Relaxed structures: CuGa2AsS2

A uniaxial stress strained CuGa2AsS2 along [100]. Positive strain is tensile. Indices refer to the conventional cell of the ordered crystal (I-4m2). The atoms and the rest of the lattice relaxed, so that the only stress is the imposed one.

CuGa2AsS2 (I-4m2), relaxed in PBEsol+D3(BJ) (GPAW):
{"group": "I-4m2", "cell": {"a": 3.822, "c": 16.012}, "sites": [["As", "2c", 0, 0.5, 0.25], ["Cu", "2a", 0, 0, 0], ["Ga", "4e", 0, 0, 0.3404], ["S", "4f", 0, 0.5, 0.5756]]}

CuGa2AsS2 (I-4m2), -2% uniaxial strain along [100], relaxed in HSE06 (our DFT code) (doubtful: two programs disagree under PBEsol):
{"group": "Imm2", "cell": {"a": 3.78, "b": 3.857, "c": 16.533}, "sites": [["As", "2b", 0, 0.5, 0.7494], ["Cu", "2a", 0, 0, 0.001], ["Ga", "2a", 0, 0, 0.339], ["Ga", "2a", 0, 0, 0.6617], ["S", "2b", 0, 0.5, 0.0799], ["S", "2b", 0, 0.5, 0.419]]}

CuGa2AsS2 (I-4m2), -2% uniaxial strain along [100], relaxed in PBEsol (our DFT code) (doubtful: two programs disagree under PBEsol):
{"group": "Imm2", "cell": {"a": 3.757, "b": 3.833, "c": 16.282}, "sites": [["As", "2b", 0, 0.5, 0.7494], ["Cu", "2a", 0, 0, 0.001], ["Ga", "2a", 0, 0, 0.3404], ["Ga", "2a", 0, 0, 0.6604], ["S", "2b", 0, 0.5, 0.0761], ["S", "2b", 0, 0.5, 0.4227]]}

CuGa2AsS2 (I-4m2), -2% uniaxial strain along [100], relaxed in r2SCAN (our DFT code) (doubtful: two programs disagree under PBEsol):
{"group": "Imm2", "cell": {"a": 3.766, "b": 3.843, "c": 16.4}, "sites": [["As", "2b", 0, 0.5, 0.7494], ["Cu", "2a", 0, 0, 0.001], ["Ga", "2a", 0, 0, 0.3396], ["Ga", "2a", 0, 0, 0.6612], ["S", "2b", 0, 0.5, 0.078], ["S", "2b", 0, 0.5, 0.4209]]}

CuGa2AsS2 (I-4m2), -2% uniaxial strain along [100], relaxed in PBEsol+D3(BJ) (GPAW):
{"group": "Imm2", "cell": {"a": 3.745, "b": 3.822, "c": 16.207}, "sites": [["As", "2b", 0, 0.5, 0.7493], ["Cu", "2a", 0, 0, 0.0011], ["Ga", "2a", 0, 0, 0.3407], ["Ga", "2a", 0, 0, 0.6602], ["S", "2b", 0, 0.5, 0.0753], ["S", "2b", 0, 0.5, 0.4234]]}

CuGa2AsS2 (I-4m2), -2% uniaxial strain along [100], relaxed in HISS (our DFT code):
{"group": "Imm2", "cell": {"a": 3.752, "b": 3.828, "c": 16.489}, "sites": [["As", "2b", 0, 0.5, 0.7494], ["Cu", "2a", 0, 0, 0.001], ["Ga", "2a", 0, 0, 0.3386], ["Ga", "2a", 0, 0, 0.6621], ["S", "2b", 0, 0.5, 0.081], ["S", "2b", 0, 0.5, 0.4179]]}

CuGa2AsS2 (I-4m2), -1% uniaxial strain along [100], relaxed in HSE06 (our DFT code) (doubtful: two programs disagree under PBEsol):
{"group": "Imm2", "cell": {"a": 3.819, "b": 3.857, "c": 16.445}, "sites": [["As", "2b", 0, 0.5, 0.7497], ["Cu", "2a", 0, 0, 0.0005], ["Ga", "2a", 0, 0, 0.3389], ["Ga", "2a", 0, 0, 0.6615], ["S", "2b", 0, 0.5, 0.08], ["S", "2b", 0, 0.5, 0.4194]]}

CuGa2AsS2 (I-4m2), -1% uniaxial strain along [100], relaxed in PBEsol (our DFT code) (doubtful: two programs disagree under PBEsol):
{"group": "Imm2", "cell": {"a": 3.795, "b": 3.833, "c": 16.192}, "sites": [["As", "2b", 0, 0.5, 0.7497], ["Cu", "2a", 0, 0, 0.0005], ["Ga", "2a", 0, 0, 0.3403], ["Ga", "2a", 0, 0, 0.6601], ["S", "2b", 0, 0.5, 0.0762], ["S", "2b", 0, 0.5, 0.4232]]}

CuGa2AsS2 (I-4m2), -1% uniaxial strain along [100], relaxed in r2SCAN (our DFT code) (doubtful: two programs disagree under PBEsol):
{"group": "Imm2", "cell": {"a": 3.804, "b": 3.843, "c": 16.311}, "sites": [["As", "2b", 0, 0.5, 0.7497], ["Cu", "2a", 0, 0, 0.0005], ["Ga", "2a", 0, 0, 0.3395], ["Ga", "2a", 0, 0, 0.6609], ["S", "2b", 0, 0.5, 0.0781], ["S", "2b", 0, 0.5, 0.4214]]}

CuGa2AsS2 (I-4m2), -1% uniaxial strain along [100], relaxed in PBEsol+D3(BJ) (GPAW):
{"group": "Imm2", "cell": {"a": 3.784, "b": 3.822, "c": 16.111}, "sites": [["As", "2b", 0, 0.5, 0.7497], ["Cu", "2a", 0, 0, 0.0005], ["Ga", "2a", 0, 0, 0.3406], ["Ga", "2a", 0, 0, 0.6599], ["S", "2b", 0, 0.5, 0.0755], ["S", "2b", 0, 0.5, 0.4239]]}

CuGa2AsS2 (I-4m2), -1% uniaxial strain along [100], relaxed in HISS (our DFT code):
{"group": "Imm2", "cell": {"a": 3.79, "b": 3.828, "c": 16.402}, "sites": [["As", "2b", 0, 0.5, 0.7497], ["Cu", "2a", 0, 0, 0.0005], ["Ga", "2a", 0, 0, 0.3385], ["Ga", "2a", 0, 0, 0.6619], ["S", "2b", 0, 0.5, 0.0811], ["S", "2b", 0, 0.5, 0.4183]]}

CuGa2AsS2 (I-4m2), +1% uniaxial strain along [100], relaxed in HSE06 (our DFT code):
{"group": "Imm2", "cell": {"a": 3.857, "b": 3.896, "c": 16.267}, "sites": [["As", "2b", 0, 0.5, 0.7497], ["Cu", "2a", 0, 0, 0.0004], ["Ga", "2a", 0, 0, 0.339], ["Ga", "2a", 0, 0, 0.6614], ["S", "2b", 0, 0.5, 0.0798], ["S", "2b", 0, 0.5, 0.4197]]}

CuGa2AsS2 (I-4m2), +1% uniaxial strain along [100], relaxed in PBEsol (our DFT code):
{"group": "Imm2", "cell": {"a": 3.834, "b": 3.872, "c": 16.011}, "sites": [["As", "2b", 0, 0.5, 0.7497], ["Cu", "2a", 0, 0, 0.0004], ["Ga", "2a", 0, 0, 0.3405], ["Ga", "2a", 0, 0, 0.66], ["S", "2b", 0, 0.5, 0.0759], ["S", "2b", 0, 0.5, 0.4236]]}

CuGa2AsS2 (I-4m2), +1% uniaxial strain along [100], relaxed in r2SCAN (our DFT code):
{"group": "Imm2", "cell": {"a": 3.844, "b": 3.881, "c": 16.132}, "sites": [["As", "2b", 0, 0.5, 0.7497], ["Cu", "2a", 0, 0, 0.0004], ["Ga", "2a", 0, 0, 0.3396], ["Ga", "2a", 0, 0, 0.6608], ["S", "2b", 0, 0.5, 0.0778], ["S", "2b", 0, 0.5, 0.4217]]}

CuGa2AsS2 (I-4m2), +1% uniaxial strain along [100], relaxed in PBEsol+D3(BJ) (GPAW):
{"group": "Imm2", "cell": {"a": 3.823, "b": 3.86, "c": 15.914}, "sites": [["As", "2b", 0, 0.5, 0.7497], ["Cu", "2a", 0, 0, 0.0005], ["Ga", "2a", 0, 0, 0.3408], ["Ga", "2a", 0, 0, 0.6597], ["S", "2b", 0, 0.5, 0.0751], ["S", "2b", 0, 0.5, 0.4243]]}

CuGa2AsS2 (I-4m2), +1% uniaxial strain along [100], relaxed in HISS (our DFT code):
{"group": "Imm2", "cell": {"a": 3.829, "b": 3.867, "c": 16.227}, "sites": [["As", "2b", 0, 0.5, 0.7497], ["Cu", "2a", 0, 0, 0.0004], ["Ga", "2a", 0, 0, 0.3386], ["Ga", "2a", 0, 0, 0.6618], ["S", "2b", 0, 0.5, 0.0809], ["S", "2b", 0, 0.5, 0.4186]]}

CuGa2AsS2 (I-4m2), +2% uniaxial strain along [100], relaxed in HSE06 (our DFT code):
{"group": "Imm2", "cell": {"a": 3.858, "b": 3.934, "c": 16.176}, "sites": [["As", "2b", 0, 0.5, 0.7494], ["Cu", "2a", 0, 0, 0.0008], ["Ga", "2a", 0, 0, 0.3393], ["Ga", "2a", 0, 0, 0.6615], ["S", "2b", 0, 0.5, 0.0794], ["S", "2b", 0, 0.5, 0.4195]]}

CuGa2AsS2 (I-4m2), +2% uniaxial strain along [100], relaxed in PBEsol (our DFT code):
{"group": "Imm2", "cell": {"a": 3.835, "b": 3.91, "c": 15.918}, "sites": [["As", "2b", 0, 0.5, 0.7494], ["Cu", "2a", 0, 0, 0.0008], ["Ga", "2a", 0, 0, 0.3408], ["Ga", "2a", 0, 0, 0.6601], ["S", "2b", 0, 0.5, 0.0754], ["S", "2b", 0, 0.5, 0.4235]]}

CuGa2AsS2 (I-4m2), +2% uniaxial strain along [100], relaxed in r2SCAN (our DFT code):
{"group": "Imm2", "cell": {"a": 3.845, "b": 3.919, "c": 16.041}, "sites": [["As", "2b", 0, 0.5, 0.7494], ["Cu", "2a", 0, 0, 0.0008], ["Ga", "2a", 0, 0, 0.3398], ["Ga", "2a", 0, 0, 0.6609], ["S", "2b", 0, 0.5, 0.0774], ["S", "2b", 0, 0.5, 0.4216]]}

CuGa2AsS2 (I-4m2), +2% uniaxial strain along [100], relaxed in PBEsol+D3(BJ) (GPAW):
{"group": "Imm2", "cell": {"a": 3.824, "b": 3.898, "c": 15.812}, "sites": [["As", "2b", 0, 0.5, 0.7494], ["Cu", "2a", 0, 0, 0.0009], ["Ga", "2a", 0, 0, 0.3411], ["Ga", "2a", 0, 0, 0.6598], ["S", "2b", 0, 0.5, 0.0746], ["S", "2b", 0, 0.5, 0.4241]]}

CuGa2AsS2 (I-4m2), +2% uniaxial strain along [100], relaxed in HISS (our DFT code):
{"group": "Imm2", "cell": {"a": 3.829, "b": 3.905, "c": 16.139}, "sites": [["As", "2b", 0, 0.5, 0.7494], ["Cu", "2a", 0, 0, 0.0009], ["Ga", "2a", 0, 0, 0.3388], ["Ga", "2a", 0, 0, 0.6619], ["S", "2b", 0, 0.5, 0.0805], ["S", "2b", 0, 0.5, 0.4184]]}

CuGa2AsS2 (I-4m2), +2% uniaxial strain along [100], other dimensions held, relaxed in HSE06 (our DFT code) (doubtful: two programs disagree under PBEsol):
{"group": "Imm2", "cell": {"a": 3.857, "b": 3.934, "c": 16.367}, "sites": [["As", "2b", 0, 0.5, 0.7494], ["Cu", "2a", 0, 0, 0.0008], ["Ga", "2a", 0, 0, 0.339], ["Ga", "2a", 0, 0, 0.6618], ["S", "2b", 0, 0.5, 0.0799], ["S", "2b", 0, 0.5, 0.4191]]}

CuGa2AsS2 (I-4m2), +2% uniaxial strain along [100], other dimensions held, relaxed in PBEsol (our DFT code) (doubtful: two programs disagree under PBEsol):
{"group": "Imm2", "cell": {"a": 3.833, "b": 3.91, "c": 16.1}, "sites": [["As", "2b", 0, 0.5, 0.7494], ["Cu", "2a", 0, 0, 0.0008], ["Ga", "2a", 0, 0, 0.3406], ["Ga", "2a", 0, 0, 0.6602], ["S", "2b", 0, 0.5, 0.0757], ["S", "2b", 0, 0.5, 0.4232]]}

CuGa2AsS2 (I-4m2), +2% uniaxial strain along [100], other dimensions held, relaxed in r2SCAN (our DFT code) (doubtful: two programs disagree under PBEsol):
{"group": "Imm2", "cell": {"a": 3.842, "b": 3.919, "c": 16.223}, "sites": [["As", "2b", 0, 0.5, 0.7494], ["Cu", "2a", 0, 0, 0.0008], ["Ga", "2a", 0, 0, 0.3396], ["Ga", "2a", 0, 0, 0.6611], ["S", "2b", 0, 0.5, 0.0778], ["S", "2b", 0, 0.5, 0.4212]]}

CuGa2AsS2 (I-4m2), +2% uniaxial strain along [100], other dimensions held, relaxed in PBEsol+D3(BJ) (GPAW):
{"group": "Imm2", "cell": {"a": 3.822, "b": 3.898, "c": 16.012}, "sites": [["As", "2b", 0, 0.5, 0.7494], ["Cu", "2a", 0, 0, 0.0009], ["Ga", "2a", 0, 0, 0.3409], ["Ga", "2a", 0, 0, 0.66], ["S", "2b", 0, 0.5, 0.075], ["S", "2b", 0, 0.5, 0.4238]]}

CuGa2AsS2 (I-4m2), +2% uniaxial strain along [100], other dimensions held, relaxed in HISS (our DFT code):
{"group": "Imm2", "cell": {"a": 3.829, "b": 3.905, "c": 16.312}, "sites": [["As", "2b", 0, 0.5, 0.7495], ["Cu", "2a", 0, 0, 0.0008], ["Ga", "2a", 0, 0, 0.3386], ["Ga", "2a", 0, 0, 0.6622], ["S", "2b", 0, 0.5, 0.081], ["S", "2b", 0, 0.5, 0.4179]]}
